Relaxed structures: In0.875Ga0.125As/Al0.5Ga0.5As0.375Sb0.625 on In0.375Al0.625As(001)

Each layer is strained to the substrate's lattice, and an alloy is one quasirandom cell.

Bulk Al0.5Ga0.5As0.375Sb0.625, strained in its (001) plane (8 Al, 6 As, 8 Ga and 10 Sb atoms), relaxed in r2SCAN+rVV10:
32
Lattice="8.235 0 0 0 8.235 0 0 0 12.1571" pbc="T T T"
Al 0.01 8.231 0.549
Al 4.1 0.121 0.645
Al 8.14 4.115 0.632
Ga 4.211 4.041 0.733
Sb 2.03 0.009 2.208
Sb 6.197 0.01 2.204
Sb 2.045 4.106 2.209
As 6.205 4.094 2.168
Al 6.192 2.183 3.703
Al 6.177 6.039 3.673
Al 2.051 2.043 3.819
Ga 2.068 6.187 3.789
Sb 8.216 6.156 5.342
Sb 4.15 2.076 5.373
Sb 8.207 2.072 5.362
Sb 4.144 6.155 5.355
Al 8.109 0.006 6.946
Ga 0.096 4.108 6.948
Ga 4.018 4.123 6.982
Ga 4.232 8.228 6.955
Sb 2.054 0.007 8.432
As 2.037 4.099 8.444
Sb 6.192 4.108 8.426
As 6.187 0.023 8.461
Ga 1.972 6.069 9.897
Ga 6.257 6.255 9.876
Al 6.178 1.981 9.968
Ga 2.058 2.152 9.961
As 4.127 2.099 11.364
As 8.226 2.075 11.363
Sb 4.127 6.163 11.372
As 8.217 6.155 11.356

A superlattice of the two layers (14 Al, 31 As, 13 Ga, 21 In and 17 Sb atoms), relaxed in r2SCAN:
96
Lattice="8.235 0 0 0 8.235 0 0 0 36.9973" pbc="T T T"
In 0.01 4.138 0.843
Ga 4.116 4.117 0.811
In 4.142 8.234 0.78
In 8.216 8.212 0.785
As 2.062 0.01 2.34
As 2.168 4.109 2.3
As 6.075 4.123 2.283
As 6.178 8.232 2.375
In 2.078 2.068 3.94
In 6.162 2.085 3.908
In 2.082 6.169 3.897
In 6.156 6.152 3.911
As 4.141 2.057 5.53
As 8.217 2.066 5.503
As 0.002 6.168 5.463
As 4.117 6.179 5.498
In 4.144 4.136 7.084
In 8.21 4.137 7.075
In 4.144 8.218 7.091
In 8.205 8.214 7.081
As 2.065 0.004 8.629
As 2.058 4.116 8.607
As 6.178 4.215 8.71
As 6.164 8.136 8.732
In 2.084 2.074 10.191
In 6.159 2.07 10.195
In 2.081 6.164 10.187
Ga 6.159 6.162 10.195
As 8.143 6.184 11.622
As 0.008 2.048 11.727
As 4.211 6.091 11.713
As 4.118 2.147 11.811
Ga 4.14 4.141 13.223
In 8.222 4.146 13.231
In 4.126 8.211 13.257
In 8.227 8.204 13.262
As 6.08 4.125 14.709
As 2.162 4.151 14.681
As 2.06 8.214 14.838
As 6.175 8.233 14.837
In 2.079 2.119 16.327
In 6.157 2.101 16.341
In 6.151 6.14 16.348
In 2.084 6.126 16.381
As 8.231 2.106 17.925
As 8.216 6.13 17.936
As 4.122 2.098 17.962
As 4.136 6.15 17.982
Al 8.212 0 19.216
Al 4.136 0.008 19.254
Al 8.156 4.119 19.348
Ga 4.17 4.121 19.379
As 6.175 4.117 20.807
Sb 2.05 8.233 20.808
Sb 6.182 0.001 20.871
Sb 2.051 4.128 20.903
Al 6.162 2.197 22.325
Al 6.175 6.036 22.329
Al 2.074 2.02 22.437
Ga 2.062 6.223 22.444
Sb 8.205 2.072 23.949
Sb 4.147 2.074 24.012
Sb 4.141 6.159 23.996
Sb 8.212 6.162 23.981
Al 8.105 0.021 25.553
Ga 0.1 4.097 25.551
Ga 4.007 4.123 25.61
Ga 4.238 8.228 25.582
Sb 2.048 0.006 27.031
Sb 6.197 4.105 27.031
As 6.194 0.027 27.068
As 2.025 4.092 27.057
Ga 1.961 6.071 28.494
Ga 6.262 6.258 28.472
Al 6.184 1.977 28.566
Ga 2.051 2.14 28.56
As 4.127 2.09 29.935
Sb 4.124 6.163 29.949
As 8.226 2.061 29.96
As 8.215 6.164 29.954
Al 0.022 8.229 31.319
Al 4.085 0.121 31.371
Ga 4.22 4.03 31.445
Al 8.132 4.112 31.353
Sb 6.175 0.01 32.92
Sb 2.046 4.095 32.888
As 6.204 4.088 32.886
Sb 2.052 0.011 32.979
Al 6.182 2.174 34.417
Al 6.155 6.043 34.374
Al 2.061 2.088 34.549
Ga 2.099 6.134 34.497
Sb 8.201 2.085 36.045
Sb 8.217 6.145 35.972
Sb 4.156 2.162 36.09
Sb 4.154 6.073 36.081
